Relaxed structures: amorphous Hf43Al31Si26 oxide

A learned potential made each cell by melting and quenching, and DFT then relaxed it at 0 K.

A cell of the glass, with its volume free (Al10Hf15O63Si9), relaxed in r2SCAN+rVV10:
97
Lattice="10.5631 0 0 0 10.5631 0 0 0 10.5631" pbc="T T T"
Al 1.758 9.882 0.009
O 9.335 1.382 0.08
O 9.113 4.018 0.248
O 2.907 6.3 0.29
O 7.961 9.915 0.432
Al 6.156 9.975 0.56
Al 2.545 2.414 0.74
O 0.769 3.182 0.79
O 3.221 9.73 0.903
Si 9.294 0.03 1.025
O 5.626 8.451 0.988
O 0.16 9.728 0.997
Hf 7.371 4.637 1.247
O 2.974 4.084 1.311
O 5.514 5.593 1.386
O 5.349 0.593 1.707
O 7.502 2.628 1.654
O 7.857 6.537 1.691
Hf 9.635 2.614 1.931
Al 6.189 7.194 1.926
O 0.181 6.645 2.002
Si 3.778 0.096 2.077
O 2.779 1.369 2.142
Hf 2.05 5.805 2.138
O 9.256 0.689 2.492
O 2.335 7.861 2.59
O 9.105 4.405 2.775
Al 9.211 6.368 2.839
Hf 0.511 8.668 2.752
Hf 6.208 2.13 3.106
O 4.563 3.084 3.313
O 3.73 6.026 3.251
O 9.195 8.209 3.276
O 6.705 4.494 3.449
O 3.861 9.917 3.549
O 6.037 7.726 3.646
O 0.404 2.408 3.749
O 1.21 4.86 3.677
O 0.981 10.069 3.99
Hf 3.637 7.878 4.198
O 5.963 0.583 4.336
Hf 4.897 4.814 4.251
Al 8.25 4.288 4.463
O 8.41 6.14 4.471
Al 1.279 1.071 4.586
O 7.521 2.551 4.716
Si 0.542 3.818 4.674
Hf 7.737 8.056 4.748
O 1.776 7.438 5.034
Al 4.434 0.277 5.141
O 3.012 1.441 5.155
O 8.038 10.04 5.313
O 9.729 4.113 5.408
O 4.566 6.527 5.546
Al 7.111 1.055 5.708
O 4.28 3.799 5.848
O 1.62 3.498 5.85
O 3.884 9.309 5.914
O 9.831 8.234 5.956
Si 3.058 2.84 6.102
O 0.563 0.972 6.233
Si 0.779 7.713 6.248
O 5.421 1.014 6.647
O 7.004 7.544 6.57
Hf 9.621 10.203 6.625
O 1.425 9.066 6.982
O 8.319 1.226 7.052
O 6.293 4.78 7.307
O 0.696 6.481 7.34
Si 3.041 9.19 7.316
Hf 5.155 6.422 7.453
O 3.022 2.351 7.646
O 3.472 7.741 7.884
Si 7.523 7.928 8.111
O 7.953 9.496 8.076
Hf 1.198 1.369 8.234
O 8.696 4.426 8.238
Al 9.796 5.789 8.202
O 3.258 10.491 8.235
O 10.143 0.167 8.531
Hf 4.787 1.458 8.547
Si 7.143 4.068 8.475
O 6.767 2.455 8.644
O 8.83 7.137 8.565
O 3.809 5.391 8.654
O 0.303 2.985 8.772
O 6.161 7.478 8.857
Hf 8.057 0.764 9.001
Hf 2.114 6.715 9.107
O 6.014 0.223 9.555
O 0.427 5.389 9.57
O 1.532 8.465 9.618
O 6.487 4.571 9.922
O 1.794 1.058 10.149
O 4.056 2.678 10.117
Si 10.544 3.883 10.067
Hf 4.316 4.758 10.52

A cell of the glass, with its volume free (Al10Hf15O63Si9), relaxed in r2SCAN+rVV10:
97
Lattice="10.5188 0 0 0 10.5188 0 0 0 10.5188" pbc="T T T"
Al 4.084 7.325 0.068
O 5.502 0.861 0.242
O 8.587 5.108 0.333
O 0.492 9.42 0.294
O 4.273 3.604 0.437
O 4.287 9.053 0.414
O 0.194 3.032 0.624
O 5.285 6.014 0.589
Si 5.672 9.873 0.723
O 2.616 0.546 0.846
Hf 7.286 3.929 1.158
O 3.031 6.691 1.383
O 9.564 7.476 1.463
Hf 1.117 6.308 1.845
Hf 4.002 4.864 1.978
O 1.994 4.56 2.264
Hf 10.247 9.368 2.269
O 6.001 9.642 2.286
O 9.209 0.445 2.408
Si 2.511 0.719 2.443
O 8.528 2.985 2.408
Hf 0.23 3.272 2.577
O 5.745 3.847 2.61
O 7.517 5.487 2.581
O 1.74 2.027 2.913
O 10.24 5.233 2.989
O 1.529 10.021 3.033
O 3.984 0.606 3.205
Hf 8.905 6.717 3.405
O 0.688 7.68 3.376
Si 5.494 0.062 3.502
O 6.44 1.434 3.5
Al 8.345 1.526 3.504
O 4.938 5.965 3.557
O 8.793 8.725 3.725
Si 6.41 5.208 3.789
O 3.5 8.224 3.945
O 3.804 3.48 4.198
O 9.818 2.283 4.301
Al 5.439 2.778 4.313
O 7.061 6.67 4.542
Hf 5.208 7.707 4.724
Hf 1.861 8.754 4.778
O 5.762 9.651 4.797
O 6.556 4.019 4.901
O 1.169 3.785 5.117
O 8.087 0.518 5.261
Al 8.808 9.428 5.335
O 9.55 6.58 5.384
Si 2.839 3.716 5.471
Si 10.426 2.802 5.689
O 10.512 9.575 5.689
O 5.235 1.532 5.806
O 2.483 10.417 5.938
O 2.886 5.243 6.022
O 9.608 4.051 6.315
Al 6.824 0.975 6.405
Hf 0.708 5.638 6.376
O 1.707 7.425 6.365
O 2.9 2.562 6.545
O 4.619 7.453 6.512
Si 8.482 6.743 6.626
O 7.995 8.333 6.627
O 0.244 1.684 6.747
Al 0.911 0.107 6.759
Al 3.72 1.053 6.774
O 7.302 5.688 6.902
O 7.431 2.339 7.409
Hf 3.257 6.65 7.717
Hf 8.153 4.13 7.833
O 9.576 6.28 7.817
O 6.548 0.019 7.912
O 1.454 5.348 8.129
O 3.598 0.121 8.297
O 0.93 9.922 8.4
O 4.643 2.498 8.554
Hf 6.856 8.565 8.592
O 4.173 5.088 8.775
O 9.795 3.596 8.906
O 5.135 7.412 8.96
O 9.085 8.666 9.133
Hf 6.336 1.767 9.196
O 7.428 6.706 9.249
O 6.65 4.125 9.326
O 2.217 3.241 9.395
Si 3.764 3.562 9.406
Al 5.869 5.753 9.418
O 2.712 7.789 9.373
O 9.519 0.729 9.465
Al 0.843 4.27 9.527
Si 10.173 9.819 9.453
Hf 2.646 9.856 9.767
Hf 9.298 6.711 10.042
Al 9.508 2.303 10.125
O 6.872 9.202 10.416
O 7.798 2.297 10.511
O 0.584 5.792 10.484

A cell of the glass, with its volume free (Al12Hf15O66Si9), relaxed in r2SCAN+rVV10:
102
Lattice="11.044 0 0 0 11.044 0 0 0 11.044" pbc="T T T"
O 0.134 2.907 0.191
O 5.036 1.748 0.257
O 5.099 7.732 0.293
O 2.556 9.304 0.51
Al 5.957 9.226 0.591
Al 9.307 2.8 0.823
O 9.894 7.078 0.79
O 9.222 4.566 0.89
O 7.42 2.807 0.955
Si 6.341 4.021 1.017
O 7.498 8.742 1.136
O 1.841 4.938 1.171
O 6.635 5.619 1.278
O 0.32 0.161 1.553
O 5.012 10.544 1.571
Hf 6.219 1.305 1.905
O 7.899 0.184 2.138
O 1.212 7.437 2.143
Si 10.619 7.274 2.221
Al 2.377 8.72 2.179
O 5.475 3.48 2.279
O 9.555 2.419 2.544
Hf 8.125 9.269 2.882
Hf 1.659 5.353 3.035
Al 6.846 6.158 2.977
O 9.93 8.506 2.975
Si 0.81 0.281 3.097
O 10.64 5.897 3.104
O 3.824 8.574 3.193
O 1.82 10.004 3.262
Al 8.877 0.974 3.537
O 2.027 1.337 3.476
O 3.107 3.989 3.616
O 8.025 5.136 3.572
O 6.889 7.803 3.59
O 5.126 1.195 3.653
Hf 9.635 4.092 3.651
Al 4.804 4.165 3.79
O 5.277 5.862 3.791
O 7.424 2.027 3.868
Hf 3.839 10.662 3.898
O 10.534 0.446 3.982
O 0.654 3.839 3.95
Al 2.019 2.829 4.427
O 2.522 6.525 4.514
O 8.157 10.563 4.547
Hf 5.035 7.756 4.64
O 5.508 9.716 4.715
Si 6.141 1.897 4.851
O 5.407 3.288 5.162
O 9.312 3.442 5.465
O 3.496 0.165 5.662
Si 2.329 6.907 6.044
O 2.473 2.776 6.077
O 6.265 0.984 6.152
Hf 7.087 9.986 6.15
O 3.622 7.905 6.312
O 6.247 7.8 6.426
O 8.738 8.561 6.408
O 0.859 7.453 6.473
Si 9.302 4.189 6.895
Al 10.462 8.469 6.853
O 8.158 5.369 6.964
O 0.136 10.001 7.006
Hf 3.567 1.548 7.081
O 10.741 4.863 7.15
O 2.498 5.724 7.159
O 5.498 10.008 7.545
Hf 8.052 7.127 7.741
O 2.085 0.618 7.897
Hf 4.805 8.237 8.021
O 7.865 10.824 7.972
O 9.002 3.131 8.069
O 10.032 7.397 8.225
Si 0.752 10.871 8.161
O 4.287 3.341 8.329
Al 3.454 4.871 8.433
Hf 0.666 6.067 8.351
Al 6.179 0.11 8.736
O 10.743 0.893 8.781
O 4.524 0.949 8.942
Hf 8.729 1.409 8.859
O 4.561 6.207 8.879
O 6.569 7.788 8.975
O 6.793 1.799 9.207
O 3.494 9.339 9.246
O 1.969 4.627 9.35
O 1.634 7.463 9.548
O 0.958 10.024 9.619
Al 5.261 2.589 9.655
O 8.147 6.116 9.953
Si 2.118 8.887 10.011
O 10.755 5.379 10.071
Hf 6.03 6.368 10.349
O 5.925 10.281 10.251
O 5.674 4.198 10.562
Hf 3.964 0.08 10.745
Hf 0.406 0.97 10.834
O 2.348 1.163 10.803
O 9.262 1.381 10.785
Al 1.047 4.353 10.818
Si 9.421 5.802 10.928

A cell of the glass, with its volume free (Al10Hf15O63Si9), relaxed in r2SCAN+rVV10:
97
Lattice="10.439 0 0 0 10.439 0 0 0 10.439" pbc="T T T"
O 9.509 7.435 0.013
O 0.767 5.302 0.109
O 6.958 7.433 0.133
O 4.591 4.546 0.306
Si 0.504 6.853 0.533
Hf 5.118 6.553 0.624
Hf 4.889 9.848 0.558
Al 8.137 8.573 0.908
O 6.951 9.861 1.221
Hf 2.668 4.236 1.26
O 3.145 6.337 1.365
O 5.055 1.076 1.649
O 8.151 1.879 1.559
O 9.777 9.467 1.562
Hf 1.055 0.362 1.672
O 2.544 9.56 1.669
O 2.181 2.087 2.108
O 0.705 7.115 2.104
O 4.831 8.446 2.091
O 8.207 4.802 2.151
Al 6.851 0.824 2.31
O 5.918 6.055 2.297
O 8.178 7.513 2.482
O 0.957 4.368 2.669
Al 7.96 3.201 2.762
O 3.849 3.933 2.795
Si 7.435 6.054 2.789
Hf 2.798 7.831 2.758
Hf 4.394 2.165 3.201
O 6.406 2.467 3.298
O 0.283 0.856 3.403
Hf 9.869 8.383 3.368
O 6.747 10.213 3.784
Hf 1.005 2.617 3.908
O 9.232 3.014 3.947
Si 0.782 5.484 3.886
O 2.27 6.144 3.938
Al 5.366 8.971 3.862
O 4.1 10.392 4.015
O 1.264 8.599 4.132
O 7.289 5.842 4.387
O 9.99 6.473 4.352
O 4.059 7.794 4.371
O 2.915 2.011 4.76
O 0.679 4.45 5.148
O 9.219 9.124 5.136
O 6.531 8.28 5.176
Si 3.298 0.5 5.325
Al 7.639 10.047 5.392
Si 9.01 2.558 5.525
O 8.062 1.313 5.573
Si 6.784 6.715 5.642
Hf 3.274 6.412 5.702
O 0.143 2.09 5.796
O 1.858 10.389 5.845
O 3.214 4.484 6.097
O 5.391 6.073 6.243
Hf 0.608 8.687 6.226
O 8.786 3.878 6.415
O 1.383 6.802 6.387
O 4.358 0.424 6.518
Hf 9.926 5.503 6.616
O 7.995 6.476 6.706
Al 0.91 1.056 6.908
O 7.015 10.117 7.133
O 3.876 7.933 7.213
O 10.238 10.297 7.483
O 2.093 1.935 7.8
O 9.851 7.706 7.751
Hf 2.873 3.919 7.899
Al 5.057 6.614 7.927
Hf 4.961 9.594 7.877
O 0.794 4.475 8.043
O 6.268 7.913 8.001
O 1.754 8.932 8.008
O 4.743 3.375 8.363
O 3.357 5.932 8.466
Si 7.565 0.021 8.631
O 9.081 5.343 8.773
Hf 7.995 7.113 8.76
Al 2.768 7.664 8.76
O 8.368 1.322 8.969
O 6.027 5.627 9.079
Hf 0.117 9.189 9.187
O 8.412 9.219 9.332
O 3.703 0.208 9.449
Si 10.302 4.477 9.401
O 6.107 10.389 9.373
Al 2.418 1.393 9.451
Si 5.599 4.06 9.525
O 4.274 8.123 9.765
O 2.499 3.076 10.039
O 0.974 0.486 10.057
O 6.867 3.338 10.095
O 1.49 7.756 10.058
O 9.859 3.168 10.155
Al 8.298 2.421 10.294

A cell of the glass, with its volume free (Al10Hf15O63Si9), relaxed in r2SCAN+rVV10:
97
Lattice="10.9291 0 0 0 10.9291 0 0 0 10.9291" pbc="T T T"
Hf 3.829 2.939 0.065
O 1.059 4.882 0.064
O 0.03 2.116 0.389
Al 10.56 3.803 0.44
O 8.328 8.201 0.37
O 9.464 10.671 0.413
O 9.217 5.724 0.468
O 7.489 2.078 0.557
Al 1.213 6.574 0.647
O 1.4 10.32 0.659
O 6.828 10.153 0.971
O 2.838 1.607 1.133
O 5.214 3.112 1.477
O 6.566 5.826 1.456
Si 2.43 0.159 1.706
Si 6.604 2.461 1.887
Hf 8.787 9.303 1.95
O 3.755 10.216 1.953
O 10.016 4.02 2.118
Hf 8.501 5.446 2.391
O 1.23 6.803 2.408
Hf 5.579 9.981 2.578
O 7.568 3.509 2.678
O 9.252 7.319 2.696
O 5.697 8.036 2.677
O 6.408 1.143 2.826
Si 5.748 6.436 2.801
O 10.713 9.34 2.81
O 9.87 0.786 2.938
O 4.277 5.853 3.001
O 1.592 0.321 3.115
Al 10.892 7.603 3.33
Hf 9.362 2.633 3.463
O 7.716 9.934 3.481
Si 0.119 10.772 3.554
O 6.929 6.019 3.877
Hf 2.735 5.842 4.316
Al 7.124 0.424 4.406
O 9.086 4.755 4.438
O 1.082 4.872 4.508
O 5.451 10.584 4.556
O 7.959 1.94 4.833
O 10.656 2.479 4.953
O 10.856 7.675 5.026
O 10.868 10.593 5.168
Al 7.566 5.18 5.365
O 3.691 4.745 5.612
O 2.614 7.299 5.585
O 6.237 4.179 5.864
Hf 10.703 4.401 5.86
Al 10.689 8.991 6.098
O 3.384 9.622 6.217
O 7.264 0.041 6.253
Al 0.158 1.387 6.312
Hf 5.178 10.26 6.498
Al 8.053 2.191 6.589
O 1.696 0.735 6.726
Si 4.903 4.629 6.651
O 8.802 3.756 6.765
O 7.833 6.16 6.808
Si 2.534 8.38 6.751
O 9.219 9.225 6.959
O 9.42 1.021 7.08
O 0.568 2.988 7.214
O 1.051 8.839 7.331
Si 8.48 10.572 7.312
O 6.06 8.76 7.353
O 5.085 6.028 7.54
O 4.556 0.946 7.571
O 10.713 5.417 7.615
O 4.618 3.497 7.792
O 6.951 2.149 7.941
Hf 6.74 7.157 8.169
O 3.082 7.994 8.233
Si 5.398 2.18 8.286
Hf 2.453 0.912 8.442
Hf 8.804 4.93 8.427
O 2.458 5.298 8.379
Hf 0.996 4.133 8.828
O 7.859 10.562 8.79
O 8.741 6.971 9.079
Hf 3.723 6.415 9.298
O 0.67 10.924 9.261
O 2.365 2.657 9.444
O 7.081 4.923 9.441
O 3.184 10.256 9.381
Hf 1.706 9.067 9.59
O 9.981 3.881 9.651
O 5.109 1.926 9.868
O 5.649 7.083 9.905
Hf 7.714 0.344 10.617
O 4.373 4.899 10.596
Si 9.312 7.158 10.6
Al 6.051 5.532 10.711
O 2.507 7.402 10.665
O 10.902 7.612 10.665
Al 0.119 0.482 10.891
